Relaxed surfaces of Mo2Ga2C (P63/mmc)

Miller indices refer to the conventional cell with roughly a = 3.0 Å, c = 18.0 Å. A slab's termination, or an adsorbate's site, needn't be the most stable one. Unless it was free, the lattice is the bulk crystal's, which may come from another functional.

A (0001) slab (2 C, 4 Ga and 4 Mo atoms), relaxed in RPBE:
10
Lattice="3.078 0 0 -1.539 2.6656 0 0 0 30.3041" pbc="T T F"
Ga 1.539 0.889 7.227
Mo 0 1.777 9.435
C 0 0 10.599
Mo 1.539 0.889 11.766
Ga 0 1.777 13.898
Ga 0 1.777 16.406
Mo 1.539 0.889 18.538
C 0 0 19.705
Mo 0 1.777 20.869
Ga 1.539 0.889 23.077

A (0001) slab with H added as an adsorbate (6 C, 12 Ga, 1 H and 12 Mo atoms), relaxed in RPBE with the first 21 atoms held:
31
Lattice="0 5.3312 0 -4.6169 2.6656 0 0 0 30.3041" pbc="T T F"
Ga -1.539 0.889 5.977
Ga -3.078 3.554 5.977
Ga 0 3.554 5.977
Mo -3.078 1.777 8.185
Mo 0 1.777 8.185
Mo -1.539 4.443 8.185
C 0 0 9.349
C -1.539 2.666 9.349
C -3.078 5.331 9.349
Mo -1.539 0.889 10.516
Mo -3.078 3.554 10.516
Mo 0 3.554 10.516
Ga -3.078 1.777 12.648
Ga 0 1.777 12.648
Ga -1.539 4.443 12.648
Ga -3.078 1.777 15.156
Ga 0 1.777 15.156
Ga -1.539 4.443 15.156
Mo -1.539 0.889 17.288
Mo -3.078 3.554 17.288
Mo 0 3.554 17.288
C 0 0 18.454
C -1.539 2.666 18.453
C -3.078 5.331 18.454
Mo -3.078 1.779 19.628
Mo -4.615 4.442 19.628
Mo -1.541 4.442 19.628
Ga -1.539 0.889 21.758
Ga -3.078 3.554 21.764
Ga 0 3.554 21.758
H -3.075 3.553 23.332

A (0001) slab with H added as an adsorbate (6 C, 12 Ga, 1 H and 12 Mo atoms), relaxed in RPBE with the first 21 atoms held:
31
Lattice="0 5.3312 0 -4.6169 2.6656 0 0 0 30.3041" pbc="T T F"
Ga -1.539 0.889 5.977
Ga -3.078 3.554 5.977
Ga 0 3.554 5.977
Mo -3.078 1.777 8.185
Mo 0 1.777 8.185
Mo -1.539 4.443 8.185
C 0 0 9.349
C -1.539 2.666 9.349
C -3.078 5.331 9.349
Mo -1.539 0.889 10.516
Mo -3.078 3.554 10.516
Mo 0 3.554 10.516
Ga -3.078 1.777 12.648
Ga 0 1.777 12.648
Ga -1.539 4.443 12.648
Ga -3.078 1.777 15.156
Ga 0 1.777 15.156
Ga -1.539 4.443 15.156
Mo -1.539 0.889 17.288
Mo -3.078 3.554 17.288
Mo 0 3.554 17.288
C -0.016 0.009 18.458
C -1.533 2.661 18.456
C -3.071 5.328 18.456
Mo -3.083 1.78 19.588
Mo -4.606 4.447 19.634
Mo -1.537 4.431 19.634
Ga -1.633 0.943 21.737
Ga -3.186 3.504 21.83
Ga -0.01 3.673 21.83
H -4.129 2.384 22.979

A (0001) slab with Cl added as an adsorbate (6 C, 1 Cl, 12 Ga and 12 Mo atoms), relaxed in RPBE with the first 21 atoms held:
31
Lattice="0 5.3312 0 -4.6169 2.6656 0 0 0 30.3041" pbc="T T F"
Ga -1.539 0.889 5.977
Ga -3.078 3.554 5.977
Ga 0 3.554 5.977
Mo -3.078 1.777 8.185
Mo 0 1.777 8.185
Mo -1.539 4.443 8.185
C 0 0 9.349
C -1.539 2.666 9.349
C -3.078 5.331 9.349
Mo -1.539 0.889 10.516
Mo -3.078 3.554 10.516
Mo 0 3.554 10.516
Ga -3.078 1.777 12.648
Ga 0 1.777 12.648
Ga -1.539 4.443 12.648
Ga -3.078 1.777 15.156
Ga 0 1.777 15.156
Ga -1.539 4.443 15.156
Mo -1.539 0.889 17.288
Mo -3.078 3.554 17.288
Mo 0 3.554 17.288
C -4.612 2.667 18.453
C -1.543 2.668 18.454
C -3.077 5.326 18.453
Mo -0.002 1.778 19.627
Mo -1.534 4.446 19.633
Mo -3.078 7.103 19.632
Ga -1.538 0.898 21.745
Ga -0.006 3.546 21.744
Ga -3.078 3.554 21.711
Cl -3.097 3.563 23.932

A (0001) slab with Cl added as an adsorbate (6 C, 1 Cl, 12 Ga and 12 Mo atoms), relaxed in RPBE with the first 21 atoms held:
31
Lattice="0 5.3312 0 -4.6169 2.6656 0 0 0 30.3041" pbc="T T F"
Ga -1.539 0.889 5.977
Ga -3.078 3.554 5.977
Ga 0 3.554 5.977
Mo -3.078 1.777 8.185
Mo 0 1.777 8.185
Mo -1.539 4.443 8.185
C 0 0 9.349
C -1.539 2.666 9.349
C -3.078 5.331 9.349
Mo -1.539 0.889 10.516
Mo -3.078 3.554 10.516
Mo 0 3.554 10.516
Ga -3.078 1.777 12.648
Ga 0 1.777 12.648
Ga -1.539 4.443 12.648
Ga -3.078 1.777 15.156
Ga 0 1.777 15.156
Ga -1.539 4.443 15.156
Mo -1.539 0.889 17.288
Mo -3.078 3.554 17.288
Mo 0 3.554 17.288
C -0.006 0.004 18.453
C -1.535 2.663 18.451
C -3.074 5.329 18.451
Mo -3.089 1.783 19.608
Mo -4.607 4.44 19.638
Mo -1.532 4.435 19.638
Ga -1.627 0.939 21.746
Ga -3.093 3.539 21.719
Ga -4.611 6.24 21.719
Cl -4.038 2.331 23.737

A (0001) slab with Cl added as an adsorbate (6 C, 1 Cl, 12 Ga and 12 Mo atoms), relaxed in RPBE with the first 21 atoms held:
31
Lattice="0 5.3312 0 -4.6169 2.6656 0 0 0 30.3041" pbc="T T F"
Ga -1.539 0.889 5.977
Ga -3.078 3.554 5.977
Ga 0 3.554 5.977
Mo -3.078 1.777 8.185
Mo 0 1.777 8.185
Mo -1.539 4.443 8.185
C 0 0 9.349
C -1.539 2.666 9.349
C -3.078 5.331 9.349
Mo -1.539 0.889 10.516
Mo -3.078 3.554 10.516
Mo 0 3.554 10.516
Ga -3.078 1.777 12.648
Ga 0 1.777 12.648
Ga -1.539 4.443 12.648
Ga -3.078 1.777 15.156
Ga 0 1.777 15.156
Ga -1.539 4.443 15.156
Mo -1.539 0.889 17.288
Mo -3.078 3.554 17.288
Mo 0 3.554 17.288
C 0 0 18.45
C -1.539 2.666 18.453
C -3.078 5.331 18.453
Mo -3.09 1.784 19.625
Mo 0 1.763 19.625
Mo -1.527 4.449 19.625
Ga -1.567 0.905 21.737
Ga 0 3.522 21.737
Ga -3.05 3.57 21.737
Cl 0 0 23.723
